Relaxed crystal structures

CsC3N3Se3 (C2/c), relaxed in r2SCAN+rVV10:
{"group": "C2/c", "cell": {"a": 7.796, "b": 22.316, "c": 5.2, "beta": 93.13}, "sites": [["Cs", "4e", 0, 0.2219, 0.25], ["C", "4e", 0, 0.6391, 0.25], ["C", "8f", 0.2156, 0.1234, 0.8191], ["N", "4e", 0, 0.6911, 0.25], ["N", "8f", 0.2314, 0.1683, 0.7083], ["Se", "4e", 0, 0.5574, 0.25], ["Se", "8f", 0.1845, 0.0574, 0.0128]]}

LaCN2 (R-3m), relaxed in r2SCAN+rVV10:
{"group": "R-3m", "cell": {"a": 3.696, "c": 16.495}, "sites": [["La", "3a", 0, 0, 0], ["C", "3b", 0, 0, 0.5], ["N", "6c", 0, 0, 0.4255]]}

La2O(CN2)2 (C2/c), relaxed in r2SCAN+rVV10:
{"group": "C2/c", "cell": {"a": 13.288, "b": 6.389, "c": 6.017, "beta": 104.72}, "sites": [["La", "8f", 0.0997, 0.2008, 0.0402], ["O", "4e", 0, 0.0196, 0.25], ["C", "8f", 0.1819, 0.5903, 0.1121], ["N", "8f", 0.0925, 0.6387, 0.1123], ["N", "8f", 0.2664, 0.5113, 0.1148]]}

LaH(CN2) (Cmcm), relaxed in r2SCAN+rVV10:
{"group": "Cmcm", "cell": {"a": 3.9, "b": 8.783, "c": 7.666}, "sites": [["La", "4c", 0, 0.2798, 0.25], ["H", "4c", 0, 0.5825, 0.25], ["C", "4a", 0, 0, 0], ["N", "8f", 0, 0.8677, 0.0504]]}

La(CN2)F (P21/m), relaxed in r2SCAN+rVV10:
{"group": "P2_1/m", "cell": {"a": 5.363, "b": 3.976, "c": 6.451, "beta": 105.18}, "sites": [["La", "2e", 0.1847, 0.25, 0.2984], ["F", "2e", 0.163, 0.75, 0.5289], ["C", "2e", 0.6611, 0.75, 0.1819], ["N", "2e", 0.8473, 0.75, 0.1046], ["N", "2e", 0.4858, 0.75, 0.2716]]}

LaH(CN2) (P21/m), relaxed in r2SCAN+rVV10:
{"group": "P2_1/m", "cell": {"a": 5.405, "b": 3.847, "c": 6.441, "beta": 104.85}, "sites": [["La", "2e", 0.1802, 0.25, 0.301], ["H", "2e", 0.1326, 0.75, 0.508], ["C", "2e", 0.6628, 0.75, 0.1938], ["N", "2e", 0.8371, 0.75, 0.1039], ["N", "2e", 0.4955, 0.75, 0.2922]]}

La2O(CN2)2 (Pm), relaxed in r2SCAN+rVV10:
{"group": "Pm", "cell": {"a": 5.356, "b": 3.79, "c": 6.649, "beta": 104.4}, "sites": [["La", "1a", 0.18, 0, 0.301], ["La", "1b", 0.8315, 0.5, 0.7055], ["O", "1b", 0.0893, 0.5, 0.491], ["C", "1b", 0.6714, 0.5, 0.1844], ["N", "1b", 0.8339, 0.5, 0.084], ["N", "1b", 0.5202, 0.5, 0.2971], ["C", "1a", 0.3494, 0, 0.7956], ["N", "1a", 0.1732, 0, 0.8834], ["N", "1a", 0.5178, 0, 0.699]]}

LaH(CN2) (P21/m), relaxed in r2SCAN:
{"group": "P2_1/m", "cell": {"a": 5.43, "b": 3.861, "c": 6.46, "beta": 104.35}, "sites": [["La", "2e", 0.1808, 0.25, 0.3008], ["H", "2e", 0.1308, 0.75, 0.5065], ["C", "2e", 0.6644, 0.75, 0.1946], ["N", "2e", 0.8385, 0.75, 0.1049], ["N", "2e", 0.4966, 0.75, 0.2924]]}
